Relaxed point defects in C2B9N9 (P-6m2)

Each is one defect in a periodic cell, named by the atoms that it adds and removes. Nearby atoms may have rearranged, and its site needn't be the most stable one. Unless it was free, the lattice is the bulk crystal's, which may come from another functional.

One interstitial C atom (B108C25N108, charge -1, atomic moments summing to 0.5 μB), loosely relaxed in r2SCAN+rVV10:
241
Lattice="7.487 4.3226 0 0 8.6452 0 0 0 32.6395" pbc="T T T"
C 1.428 2.033 0.145
C 2.786 9.895 0.085
C 2.148 1.62 1.359
B 2.276 1.569 2.986
N 3.554 9.478 3.341
N 1.026 0.833 3.449
N 2.29 3.023 3.437
N 4.781 3.003 3.398
B 1.055 3.725 3.436
B 3.525 3.723 3.43
B 6.026 3.72 3.435
B 2.287 5.894 3.432
B 4.783 5.884 3.446
B 7.287 5.871 3.442
N 2.287 7.33 3.398
N 4.788 7.322 3.43
N 7.284 7.323 3.402
B 6.04 8.04 3.408
B 1.035 8.059 3.436
B 3.542 8.058 3.384
N 6.037 9.482 3.429
B 4.779 10.198 3.384
B 7.279 10.209 3.446
N 1.038 5.171 3.47
N 3.533 5.172 3.457
N 6.026 5.162 3.473
N 7.274 11.646 3.461
B 1.069 0.818 6.591
N 2.317 1.537 6.616
B 2.315 2.976 6.59
B 4.81 2.978 6.603
N 1.069 3.698 6.621
N 3.565 3.698 6.621
N 6.06 3.698 6.629
B 1.067 5.139 6.609
B 3.563 5.139 6.609
B 6.059 5.14 6.609
N 2.316 5.86 6.628
N 4.812 5.86 6.629
N 7.308 5.86 6.622
B 2.315 7.302 6.603
B 4.811 7.301 6.605
B 7.307 7.3 6.606
N 1.069 8.021 6.621
N 3.565 8.021 6.613
N 6.06 8.021 6.623
B 3.562 9.464 6.588
B 6.058 9.462 6.605
N 4.812 10.182 6.614
N 7.308 10.183 6.629
B 7.307 11.624 6.609
N 1.249 0.734 9.826
B 0.003 1.454 9.811
B 2.498 1.453 9.809
N 0.002 2.895 9.827
N 2.497 2.895 9.826
N 4.992 2.895 9.826
B 1.251 3.615 9.811
B 3.746 3.615 9.811
B 6.242 3.615 9.811
N 1.249 5.056 9.827
N 3.745 5.056 9.826
N 6.241 5.056 9.826
B 0.003 5.777 9.811
B 2.498 5.776 9.811
B 4.994 5.776 9.811
N 0.002 7.218 9.826
N 2.497 7.217 9.826
N 4.993 7.217 9.827
B 1.251 7.938 9.811
B 3.746 7.938 9.811
B 6.242 7.937 9.812
N 3.745 9.379 9.825
N 6.241 9.379 9.827
B 4.994 10.099 9.811
B 1.173 0.722 13.053
N 2.422 1.442 13.061
B 2.421 2.884 13.053
B 4.917 2.884 13.053
N 1.174 3.604 13.06
N 3.67 3.604 13.061
N 6.166 3.604 13.06
B 1.173 5.045 13.053
B 3.669 5.045 13.053
B 6.165 5.045 13.053
N 2.422 5.765 13.061
N 4.918 5.765 13.061
N 7.414 5.765 13.061
B 2.421 7.206 13.053
B 4.917 7.206 13.053
B 7.412 7.206 13.053
N 1.174 7.926 13.061
N 3.67 7.926 13.061
N 6.166 7.926 13.06
B 3.669 9.368 13.053
B 6.164 9.368 13.053
N 4.918 10.088 13.06
N 7.414 10.088 13.06
B 7.412 11.529 13.052
N 2.49 2.873 16.323
B 1.243 3.592 16.32
B 3.739 3.593 16.32
N 1.242 5.034 16.323
N 3.737 5.034 16.323
N 6.234 5.034 16.323
B 2.491 5.754 16.32
B 4.987 5.754 16.32
B 7.482 5.754 16.32
N 2.49 7.195 16.323
N 4.985 7.195 16.323
N 7.481 7.196 16.323
B 1.243 7.915 16.32
B 3.739 7.916 16.32
B 6.234 7.915 16.32
N 1.242 9.357 16.323
N 3.737 9.357 16.323
N 6.234 9.356 16.323
B 2.491 10.076 16.32
B 4.987 10.076 16.32
B 7.482 10.077 16.32
N 4.985 11.518 16.323
N 7.481 11.518 16.323
B 6.234 12.238 16.32
B 1.246 0.737 19.592
N 0 1.457 19.591
N 2.495 1.457 19.591
B 2.494 2.898 19.592
B 4.99 2.898 19.592
N 1.248 3.618 19.591
N 3.743 3.618 19.591
N 6.239 3.618 19.591
B 1.246 5.06 19.592
B 3.742 5.06 19.592
B 6.238 5.06 19.592
N 0 5.78 19.591
N 2.495 5.78 19.591
N 4.991 5.78 19.591
B 2.494 7.221 19.592
B 4.99 7.221 19.592
B 7.485 7.221 19.592
N 1.247 7.941 19.591
N 3.743 7.941 19.591
N 6.239 7.941 19.591
B 3.742 9.382 19.592
B 6.238 9.382 19.592
N 4.991 10.102 19.591
B 7.485 11.544 19.592
B 0.065 1.439 22.844
N 0.063 2.88 22.839
N 2.559 2.88 22.839
B 1.313 3.6 22.844
B 3.808 3.601 22.844
N 1.311 5.041 22.839
N 3.807 5.042 22.839
N 6.303 5.042 22.839
B 0.065 5.762 22.844
B 2.56 5.761 22.844
B 5.056 5.761 22.844
N 0.063 7.203 22.839
N 2.559 7.203 22.839
N 5.054 7.203 22.839
B 1.313 7.923 22.844
B 3.808 7.923 22.844
B 6.304 7.923 22.844
N 1.311 9.364 22.839
N 3.807 9.364 22.839
N 6.303 9.364 22.839
B 2.56 10.084 22.844
B 5.056 10.084 22.844
N 5.054 11.525 22.839
B 6.304 12.245 22.844
B 1.223 0.706 26.083
B 2.471 2.867 26.083
B 4.966 2.867 26.082
N 1.224 3.587 26.07
N 3.72 3.587 26.07
B 1.223 5.028 26.082
B 3.718 5.029 26.082
B 6.214 5.029 26.082
N 2.472 5.748 26.07
N 4.968 5.748 26.07
N 7.463 5.748 26.07
B 2.47 7.19 26.082
B 4.966 7.19 26.082
B 7.462 7.19 26.082
N 1.224 7.91 26.07
N 3.72 7.91 26.07
N 6.215 7.91 26.07
B 3.718 9.351 26.082
B 6.214 9.351 26.082
N 2.472 10.071 26.071
N 4.968 10.071 26.07
N 7.463 10.071 26.07
B 7.462 11.512 26.082
N 6.215 12.233 26.07
B 0.152 1.34 29.298
N 0.15 2.781 29.287
N 2.647 2.78 29.285
B 1.4 3.501 29.299
B 3.896 3.5 29.29
N 1.398 4.942 29.272
N 3.895 4.942 29.272
N 6.391 4.942 29.271
B 0.152 5.662 29.286
B 2.648 5.661 29.286
B 5.144 5.662 29.286
N 0.152 7.104 29.272
N 2.647 7.102 29.268
N 5.142 7.103 29.274
B 1.401 7.823 29.291
B 3.895 7.823 29.289
B 6.391 7.824 29.294
N 1.399 9.265 29.286
N 3.894 9.265 29.278
N 6.39 9.265 29.274
B 2.648 9.985 29.297
B 5.143 9.986 29.288
N 5.143 11.426 29.266
B 6.392 12.146 29.284
C 3.975 6.314 32.448
C 6.484 10.656 32.448
C 0.182 1.271 32.528
C 3.979 3.439 32.474
C 1.464 3.493 32.523
C 0.236 4.185 32.485
C 2.72 4.165 32.486
C 5.224 4.159 32.46
C 0.232 5.618 32.455
C 2.717 5.603 32.458
C 5.21 5.6 32.456
C 1.488 6.33 32.46
C 6.455 6.313 32.488
C 3.971 7.746 32.458
C 1.485 7.768 32.477
C 6.453 7.776 32.502
C 2.743 8.439 32.485
C 0.226 8.493 32.489
C 5.24 8.48 32.484
C 5.24 9.943 32.458
C 4.024 10.659 32.483
C 6.467 12.097 32.459

One interstitial N atom (B108C24N109, charge +1), loosely relaxed in r2SCAN+rVV10:
241
Lattice="7.487 4.3226 0 0 8.6452 0 0 0 32.6395" pbc="T T T"
C 2.113 9.385 -0.001
C 7.005 5.097 0.218
C 0.867 8.615 0.207
N 0.205 0.406 1.419
B 0.418 0.702 3.02
N 0.414 2.16 3.289
B 1.648 2.871 3.349
N 5.398 6.473 3.34
B 6.659 7.19 3.342
N 2.902 2.145 3.356
B 4.143 2.862 3.397
N 1.653 4.313 3.384
N 4.144 4.308 3.402
N 6.623 4.297 3.372
B 0.408 5.03 3.387
B 2.895 5.031 3.408
B 5.38 5.035 3.377
N 0.407 6.469 3.381
N 2.904 6.469 3.414
B 1.66 7.199 3.393
B 4.152 7.191 3.391
N 1.669 8.627 3.357
N 4.157 8.63 3.402
N 6.646 8.631 3.387
B 2.903 9.339 3.381
B 5.4 9.345 3.41
N 5.393 10.788 3.415
B 6.643 11.493 3.404
B 2.476 2.597 6.637
N 1.229 3.317 6.638
N 3.725 3.317 6.638
B 1.228 4.758 6.644
B 3.724 4.758 6.643
B 6.221 4.76 6.63
N 2.477 5.478 6.645
N 4.973 5.479 6.637
N 7.468 5.478 6.627
B 2.477 6.919 6.642
B 4.971 6.921 6.645
B 7.467 6.918 6.635
N 1.229 7.639 6.63
N 3.725 7.639 6.645
N 6.22 7.64 6.641
B 1.227 9.082 6.624
B 3.723 9.08 6.64
B 6.22 9.08 6.644
N 2.477 9.801 6.629
N 4.973 9.801 6.641
N 7.468 9.8 6.641
B 4.971 11.242 6.635
B 7.469 11.241 6.633
N 6.221 11.962 6.621
B 0.029 1.344 9.873
N 0.027 2.785 9.873
N 2.523 2.786 9.874
B 1.276 3.506 9.874
B 3.772 3.505 9.874
N 1.275 4.947 9.875
N 3.771 4.946 9.875
N 6.266 4.947 9.873
B 0.029 5.667 9.873
B 2.524 5.667 9.875
B 5.02 5.667 9.874
N 0.027 7.108 9.872
N 2.523 7.108 9.874
N 5.019 7.108 9.875
B 1.276 7.828 9.873
B 3.772 7.828 9.874
B 6.267 7.828 9.874
N 1.275 9.27 9.873
N 3.771 9.269 9.874
N 6.266 9.269 9.874
B 2.524 9.989 9.874
B 5.019 9.99 9.874
N 5.019 11.431 9.873
B 6.268 12.151 9.873
B 1.197 0.697 13.111
N 2.446 1.417 13.112
B 2.445 2.858 13.111
B 4.941 2.858 13.111
N 1.198 3.578 13.113
N 3.694 3.578 13.112
N 6.19 3.578 13.112
B 1.197 5.019 13.111
B 3.693 5.019 13.111
B 6.188 5.019 13.111
N 2.446 5.74 13.113
N 4.942 5.739 13.113
N 7.437 5.74 13.112
B 2.445 7.181 13.111
B 4.94 7.181 13.112
B 7.436 7.181 13.111
N 1.198 7.901 13.112
N 3.694 7.901 13.113
N 6.19 7.901 13.113
B 3.693 9.342 13.111
B 6.189 9.342 13.111
N 4.942 10.062 13.112
N 7.438 10.062 13.113
B 7.437 11.503 13.111
B 0.048 1.451 16.342
N 0.047 2.892 16.343
N 2.542 2.892 16.343
B 1.296 3.612 16.342
B 3.792 3.612 16.342
N 1.295 5.053 16.343
N 3.79 5.053 16.343
N 6.286 5.053 16.342
B 0.048 5.773 16.343
B 2.544 5.773 16.342
B 5.039 5.773 16.342
N 0.047 7.214 16.343
N 2.542 7.215 16.343
N 5.038 7.215 16.343
B 1.296 7.935 16.342
B 3.792 7.934 16.342
B 6.287 7.935 16.342
N 1.295 9.376 16.342
N 3.79 9.376 16.343
N 6.286 9.376 16.343
B 2.544 10.096 16.342
B 5.039 10.096 16.342
N 5.038 11.537 16.343
B 6.287 12.257 16.342
B 1.201 0.718 19.566
N 2.45 1.438 19.565
B 2.449 2.879 19.566
B 4.945 2.879 19.566
N 1.203 3.599 19.565
N 3.698 3.599 19.565
N 6.194 3.599 19.565
B 1.201 5.04 19.566
B 3.697 5.04 19.566
B 6.193 5.04 19.566
N 2.451 5.76 19.565
N 4.946 5.76 19.565
N 7.442 5.76 19.565
B 2.449 7.202 19.566
B 4.945 7.202 19.566
B 7.44 7.202 19.566
N 1.202 7.922 19.565
N 3.698 7.922 19.565
N 6.194 7.922 19.565
B 3.697 9.363 19.566
B 6.193 9.363 19.566
N 4.946 10.083 19.565
N 7.442 10.083 19.565
B 7.44 11.524 19.566
B 0.061 1.473 22.791
N 0.059 2.914 22.79
N 2.555 2.914 22.79
B 1.308 3.634 22.791
B 3.804 3.634 22.79
N 1.307 5.076 22.789
N 3.803 5.075 22.79
N 6.298 5.075 22.791
B 0.061 5.795 22.79
B 2.556 5.796 22.79
B 5.052 5.795 22.791
N 0.059 7.237 22.79
N 2.555 7.237 22.79
N 5.051 7.237 22.79
B 1.308 7.957 22.791
B 3.804 7.957 22.791
B 6.3 7.957 22.791
N 1.307 9.398 22.791
N 3.803 9.398 22.79
N 6.298 9.398 22.79
B 2.556 10.118 22.791
B 5.052 10.118 22.79
N 5.051 11.559 22.79
B 6.3 12.279 22.791
B 1.219 0.815 26.01
N 2.468 1.535 26.012
B 2.467 2.976 26.009
B 4.963 2.976 26.008
N 1.221 3.697 26.01
N 3.717 3.696 26.01
N 6.212 3.696 26.011
B 1.22 5.138 26.007
B 3.715 5.137 26.008
B 6.211 5.137 26.01
N 2.469 5.858 26.009
N 4.964 5.858 26.011
N 7.46 5.858 26.014
B 2.468 7.299 26.008
B 4.963 7.299 26.009
B 7.459 7.299 26.01
N 1.221 8.019 26.011
N 3.717 8.019 26.01
N 6.212 8.019 26.01
B 3.715 9.46 26.009
B 6.211 9.46 26.007
N 4.964 10.18 26.009
N 7.46 10.18 26.008
B 7.459 11.621 26.008
B 1.271 3.866 29.243
B 3.767 3.866 29.246
N 1.27 5.308 29.244
N 3.765 5.308 29.25
B 0.024 6.027 29.244
B 2.519 6.028 29.244
B 3.767 8.189 29.248
B 6.264 8.189 29.247
N 6.261 9.63 29.246
B 5.015 10.35 29.243
N 1.27 0.985 29.275
B 0.023 1.705 29.266
B 2.52 1.705 29.255
N 0.022 3.146 29.252
N 2.517 3.147 29.251
N 5.013 3.146 29.251
B 6.262 3.865 29.26
N 6.261 5.307 29.28
B 5.014 6.027 29.256
N 0.022 7.469 29.26
N 2.518 7.47 29.254
N 5.014 7.469 29.255
B 1.271 8.189 29.257
N 3.765 9.63 29.251
C 0.807 4.337 32.543
C 3.295 4.328 32.536
C 2.063 5.044 32.532
C 2.055 6.477 32.548
C 5.802 8.667 32.537
C 4.572 9.383 32.549
C 7.057 9.375 32.54
C 2.057 2.172 32.609
C 0.803 2.9 32.581
C 3.303 2.887 32.565
C 5.756 4.316 32.614
C 4.546 5.039 32.554
C 4.542 6.499 32.57
C 7.033 6.554 32.602
C 0.823 7.16 32.587
C 3.322 7.207 32.577
C 5.806 7.237 32.557
C 3.331 8.665 32.587
C 4.552 10.823 32.563
C 7.059 10.813 32.565
C 5.803 11.539 32.583

One interstitial N atom (B108C24N109, charge -1), loosely relaxed in r2SCAN+rVV10:
241
Lattice="7.487 4.3226 0 0 8.6452 0 0 0 32.6395" pbc="T T T"
B 0.04 1.426 3.248
N 0.039 2.867 3.239
N 2.534 2.867 3.239
B 1.288 3.587 3.248
B 3.783 3.587 3.249
N 1.286 5.029 3.239
N 3.782 5.028 3.24
N 6.278 5.029 3.239
B 0.04 5.748 3.247
B 2.536 5.748 3.248
B 5.031 5.749 3.249
N 0.039 7.19 3.237
N 2.534 7.19 3.238
N 5.03 7.19 3.24
B 1.288 7.91 3.247
B 3.783 7.91 3.248
B 6.279 7.91 3.248
N 1.286 9.351 3.237
N 3.782 9.351 3.239
N 6.277 9.351 3.239
B 2.536 10.071 3.248
B 5.031 10.071 3.248
N 5.03 11.512 3.239
B 6.279 12.232 3.248
B 1.245 0.72 6.502
N 2.494 1.44 6.487
B 2.493 2.881 6.505
B 4.988 2.881 6.506
N 1.246 3.601 6.492
N 3.742 3.601 6.494
N 6.237 3.601 6.49
B 1.245 5.043 6.504
B 3.74 5.043 6.508
B 6.236 5.043 6.506
N 2.494 5.762 6.49
N 4.989 5.763 6.495
N 7.485 5.763 6.489
B 2.492 7.204 6.502
B 4.988 7.204 6.507
B 7.484 7.204 6.506
N 1.246 7.924 6.481
N 3.742 7.924 6.49
N 6.237 7.924 6.494
B 3.74 9.365 6.504
B 6.236 9.365 6.505
N 4.989 10.085 6.492
N 7.485 10.085 6.487
B 7.484 11.526 6.502
N 0.198 7.098 9.65
B 0.203 1.335 9.717
N 0.2 2.778 9.731
N 2.695 2.779 9.734
N 1.447 4.94 9.731
N 6.439 4.939 9.719
B 0.2 5.661 9.722
N 2.694 7.101 9.71
B 1.446 7.822 9.698
N 1.448 9.265 9.651
N 3.942 9.262 9.729
N 6.437 9.261 9.731
B 2.694 9.982 9.723
B 5.191 9.982 9.747
N 5.191 11.423 9.729
B 6.442 12.142 9.715
B 1.448 3.499 9.75
B 3.944 3.498 9.758
N 3.943 4.94 9.753
B 2.696 5.662 9.752
B 5.193 5.659 9.761
N 5.191 7.101 9.752
B 3.942 7.82 9.75
B 6.44 7.82 9.758
N 1.008 8.062 12.252
N 2.27 1.572 13.048
B 1.01 5.167 13.046
N 2.247 5.897 13.049
N 3.505 8.073 13.049
B 3.516 9.509 13.049
B 6.018 9.507 13.049
N 7.26 10.214 13.041
B 7.308 11.694 13.044
B 1.013 0.788 13.052
B 2.264 3.002 13.052
B 4.771 3.026 13.055
N 1.014 3.725 13.052
N 3.512 3.738 13.057
N 6.002 3.749 13.059
B 3.488 5.186 13.055
B 5.992 5.184 13.062
N 4.742 5.907 13.061
N 7.241 5.893 13.064
B 7.251 7.321 13.056
B 2.2 7.377 13.056
B 4.741 7.353 13.054
N 6.006 8.059 13.054
N 4.766 10.226 13.052
N 1.011 8.058 13.849
B 1.224 3.619 16.341
B 3.72 3.617 16.332
N 3.719 5.058 16.344
B 2.472 5.78 16.349
B 4.969 5.778 16.33
N 4.966 7.219 16.344
B 3.718 7.938 16.349
B 6.216 7.94 16.332
B 4.966 10.101 16.341
N 1.223 0.738 16.434
B 2.469 1.455 16.366
N 2.47 2.898 16.358
N 4.966 2.897 16.359
B 6.217 3.616 16.367
N 1.222 5.06 16.363
N 6.215 5.058 16.365
B 7.465 5.777 16.367
N 2.471 7.219 16.4
N 7.462 7.22 16.359
B 1.223 7.94 16.394
N 3.717 9.38 16.363
N 6.213 9.381 16.358
B 7.462 10.103 16.366
N 7.46 11.541 16.435
B 1.195 0.738 19.593
N 2.444 1.459 19.608
B 2.443 2.9 19.589
B 4.939 2.9 19.59
N 1.196 3.62 19.604
N 3.692 3.62 19.603
N 6.188 3.62 19.608
B 1.195 5.061 19.59
B 3.691 5.061 19.588
B 6.186 5.061 19.591
N 2.444 5.781 19.605
N 4.94 5.781 19.603
N 7.435 5.781 19.608
B 2.443 7.223 19.592
B 4.938 7.223 19.588
B 7.434 7.222 19.59
N 1.196 7.943 19.613
N 3.692 7.943 19.605
N 6.188 7.943 19.603
B 3.691 9.384 19.59
B 6.187 9.384 19.589
N 4.94 10.104 19.604
N 7.435 10.104 19.607
B 7.434 11.545 19.593
B 0.042 1.42 22.845
B 1.29 3.581 22.845
B 3.786 3.581 22.845
B 0.043 5.742 22.845
B 2.538 5.743 22.845
B 5.034 5.743 22.844
B 1.29 7.904 22.846
B 3.786 7.904 22.845
B 6.282 7.904 22.845
B 2.538 10.065 22.845
B 5.034 10.065 22.845
B 6.282 12.226 22.845
N 0.041 2.861 22.855
N 2.537 2.861 22.855
N 1.289 5.023 22.855
N 3.785 5.023 22.854
N 6.28 5.023 22.855
N 0.041 7.184 22.857
N 2.537 7.184 22.856
N 5.033 7.184 22.854
N 1.289 9.345 22.857
N 3.785 9.345 22.855
N 6.28 9.345 22.855
N 5.032 11.507 22.855
B 1.201 0.74 26.112
N 2.451 1.46 26.116
B 2.449 2.901 26.112
B 4.945 2.901 26.112
N 1.203 3.622 26.116
N 3.699 3.621 26.116
N 6.194 3.621 26.116
B 1.202 5.063 26.112
B 3.697 5.063 26.112
B 6.193 5.063 26.112
N 2.451 5.783 26.116
N 4.946 5.783 26.116
N 7.442 5.783 26.116
B 2.449 7.224 26.112
B 4.945 7.224 26.112
B 7.441 7.224 26.112
N 1.203 7.944 26.116
N 3.699 7.944 26.116
N 6.194 7.944 26.116
B 3.697 9.385 26.112
B 6.193 9.385 26.112
N 4.946 10.105 26.116
N 7.442 10.105 26.116
B 7.441 11.547 26.112
B 0.031 1.427 29.381
N 0.03 2.868 29.38
N 2.525 2.868 29.38
B 1.279 3.588 29.38
B 3.774 3.588 29.38
N 1.278 5.03 29.38
N 3.773 5.03 29.379
N 6.269 5.03 29.38
B 0.031 5.749 29.381
B 2.527 5.75 29.38
B 5.022 5.75 29.38
N 0.03 7.191 29.381
N 2.525 7.191 29.38
N 5.021 7.191 29.379
B 1.279 7.911 29.381
B 3.774 7.911 29.38
B 6.27 7.911 29.38
N 1.278 9.352 29.38
N 3.773 9.352 29.38
N 6.269 9.352 29.38
B 2.527 10.072 29.381
B 5.022 10.072 29.38
N 5.021 11.514 29.38
B 6.27 12.233 29.381
C 2.494 1.443 32.624
C 1.252 2.16 32.624
C 1.25 3.604 32.624
C 3.742 3.601 32.624
C 6.237 3.604 32.624
C 0.007 4.318 32.624
C 2.503 4.322 32.624
C 4.995 4.32 32.624
C 2.493 5.766 32.624
C 4.993 5.765 32.624
C 7.486 5.763 32.624
C 1.251 6.482 32.624
C 3.75 6.479 32.624
C 6.246 6.483 32.624
C 1.248 7.926 32.624
C 3.741 7.924 32.624
C 6.238 7.927 32.624
C 0.006 8.641 32.624
C 2.502 8.644 32.624
C 4.995 8.642 32.624
C 4.992 10.086 32.624
C 7.485 10.085 32.624
C 3.75 10.802 32.624
C 6.245 10.805 32.624

B in place of one N atom (B109C24N107, charge -2), loosely relaxed in r2SCAN+rVV10:
240
Lattice="7.487 4.3226 0 0 8.6452 0 0 0 32.6395" pbc="T T T"
B 0.012 1.44 3.153
N 0.011 2.881 3.159
N 2.506 2.882 3.16
B 1.26 3.602 3.153
B 3.756 3.602 3.154
N 1.259 5.043 3.161
N 3.754 5.043 3.161
N 6.25 5.043 3.159
B 0.012 5.763 3.154
B 2.508 5.763 3.154
B 5.003 5.763 3.153
N 0.011 7.204 3.161
N 2.506 7.204 3.161
N 5.002 7.204 3.161
B 1.26 7.924 3.154
B 3.756 7.924 3.154
B 6.251 7.924 3.153
N 1.258 9.366 3.16
N 3.754 9.365 3.161
N 6.25 9.366 3.161
B 2.508 10.085 3.154
B 5.003 10.085 3.154
N 5.002 11.527 3.161
B 6.251 12.247 3.153
B 1.221 0.743 6.437
N 2.471 1.463 6.433
B 2.469 2.904 6.434
B 4.965 2.905 6.435
N 1.223 3.624 6.43
N 3.718 3.624 6.432
N 6.214 3.624 6.429
B 1.221 5.065 6.435
B 3.717 5.066 6.436
B 6.214 5.066 6.435
N 2.47 5.786 6.435
N 4.966 5.786 6.432
N 7.462 5.785 6.426
B 2.469 7.227 6.437
B 4.965 7.227 6.436
B 7.461 7.226 6.436
N 1.222 7.947 6.434
N 3.718 7.947 6.435
N 6.214 7.947 6.433
B 3.716 9.388 6.437
B 6.213 9.388 6.436
N 4.966 10.108 6.435
N 7.462 10.108 6.433
B 7.46 11.55 6.434
N 0.141 2.826 9.641
N 6.373 4.976 9.639
N 2.634 2.818 9.72
B 1.385 3.538 9.701
B 3.882 3.537 9.731
N 1.387 4.982 9.722
N 3.882 4.979 9.72
B 0.141 5.703 9.732
B 2.637 5.7 9.736
B 5.135 5.697 9.701
N 0.139 7.143 9.721
N 2.637 7.141 9.733
N 5.133 7.14 9.716
B 1.39 7.865 9.719
B 3.888 7.859 9.739
B 6.384 7.861 9.702
N 1.394 9.299 9.673
N 3.885 9.301 9.733
N 6.379 9.304 9.72
B 2.634 10.02 9.718
B 5.132 10.023 9.736
N 5.129 11.464 9.721
B 6.379 12.188 9.701
B 0.14 1.378 9.751
B 7.361 5.823 12.393
B 1.19 0.74 12.827
B 6.057 5.064 12.871
B 7.365 7.333 12.865
N 2.411 1.486 13.117
N 1.156 7.955 13.116
B 2.368 2.93 13.155
N 6.098 3.634 13.161
N 1.138 3.688 13.154
N 4.842 5.808 13.179
B 2.386 7.251 13.239
B 4.882 7.254 13.184
N 3.635 7.974 13.249
N 6.113 8.014 13.172
B 3.636 9.418 13.239
N 7.37 10.155 13.249
B 7.37 11.595 13.155
B 4.864 2.931 13.255
N 3.615 3.651 13.252
B 1.13 5.109 13.253
B 3.613 5.095 13.264
N 2.377 5.818 13.321
B 6.118 9.434 13.262
N 4.873 10.143 13.321
B 0.008 1.437 16.368
N 0.007 2.878 16.399
N 2.502 2.878 16.416
B 1.254 3.598 16.388
B 3.751 3.598 16.401
N 1.254 5.04 16.425
N 3.75 5.04 16.422
N 6.246 5.04 16.397
B 0.008 5.76 16.4
B 2.503 5.76 16.403
B 5 5.759 16.384
N 0.007 7.201 16.414
N 2.502 7.201 16.424
N 4.998 7.201 16.408
B 1.256 7.922 16.391
B 3.752 7.921 16.398
B 6.248 7.92 16.383
N 1.254 9.363 16.402
N 3.75 9.362 16.424
N 6.246 9.363 16.422
B 2.502 10.082 16.392
B 4.999 10.083 16.402
N 4.998 11.524 16.424
B 6.247 12.245 16.387
B 1.207 0.738 19.645
B 2.455 2.9 19.647
B 4.951 2.9 19.648
B 1.207 5.061 19.647
B 3.703 5.061 19.648
B 6.199 5.061 19.646
B 2.455 7.222 19.647
B 4.951 7.222 19.647
B 7.447 7.222 19.646
B 3.703 9.384 19.647
B 6.199 9.384 19.648
B 7.447 11.545 19.646
N 2.457 1.458 19.659
N 1.209 3.62 19.659
N 3.704 3.62 19.66
N 6.2 3.62 19.659
N 2.457 5.781 19.66
N 4.952 5.781 19.66
N 7.448 5.781 19.658
N 1.209 7.942 19.659
N 3.704 7.942 19.661
N 6.2 7.942 19.66
N 4.952 10.104 19.661
N 7.448 10.104 19.66
B 0.06 1.431 22.901
N 0.059 2.872 22.903
N 2.555 2.872 22.903
B 1.308 3.592 22.902
B 3.804 3.592 22.902
N 1.307 5.033 22.903
N 3.803 5.033 22.903
N 6.298 5.033 22.903
B 0.06 5.753 22.902
B 2.556 5.753 22.902
B 5.052 5.753 22.902
N 0.059 7.194 22.903
N 2.555 7.194 22.904
N 5.05 7.194 22.903
B 1.308 7.915 22.902
B 3.804 7.914 22.902
B 6.3 7.915 22.902
N 1.307 9.356 22.903
N 3.803 9.356 22.904
N 6.298 9.356 22.903
B 2.556 10.076 22.902
B 5.052 10.076 22.902
N 5.05 11.517 22.903
B 6.3 12.237 22.902
B 1.217 0.757 26.164
N 2.466 1.476 26.153
B 2.464 2.918 26.164
B 4.96 2.918 26.164
N 1.218 3.638 26.154
N 3.714 3.638 26.153
N 6.209 3.638 26.154
B 1.217 5.079 26.164
B 3.712 5.079 26.164
B 6.208 5.079 26.164
N 2.466 5.799 26.153
N 4.961 5.799 26.154
N 7.457 5.799 26.153
B 2.464 7.24 26.164
B 4.96 7.24 26.164
B 7.456 7.24 26.164
N 1.218 7.96 26.153
N 3.714 7.96 26.153
N 6.209 7.96 26.154
B 3.712 9.402 26.164
B 6.208 9.402 26.164
N 4.961 10.122 26.153
N 7.457 10.122 26.153
B 7.456 11.563 26.164
B 0.03 1.449 29.409
N 0.028 2.89 29.388
N 2.524 2.89 29.388
B 1.277 3.61 29.409
B 3.773 3.61 29.409
N 1.276 5.051 29.388
N 3.772 5.051 29.388
N 6.267 5.051 29.388
B 0.03 5.771 29.409
B 2.525 5.772 29.409
B 5.021 5.772 29.409
N 0.028 7.213 29.388
N 2.524 7.213 29.388
N 5.02 7.213 29.388
B 1.277 7.933 29.409
B 3.773 7.933 29.409
B 6.269 7.933 29.409
N 1.276 9.374 29.388
N 3.772 9.374 29.388
N 6.267 9.374 29.388
B 2.525 10.094 29.409
B 5.021 10.094 29.409
N 5.02 11.535 29.388
B 6.269 12.255 29.409
C 1.207 2.096 32.566
C 1.208 3.546 32.566
C 3.702 3.546 32.566
C 2.456 4.258 32.566
C 4.95 4.258 32.566
C 2.454 5.708 32.566
C 4.951 5.708 32.565
C 7.446 5.707 32.566
C 1.207 6.419 32.566
C 3.704 6.418 32.566
C 6.2 6.419 32.566
C 1.208 7.869 32.566
C 3.702 7.868 32.566
C 6.198 7.87 32.566
C 2.456 8.581 32.566
C 4.951 8.58 32.566
C 7.447 8.579 32.566
C 2.454 10.031 32.566
C 4.951 10.03 32.566
C 7.446 10.029 32.566
C 3.704 10.741 32.566
C 6.2 10.742 32.566
C 6.198 12.192 32.566
C 7.447 12.902 32.566
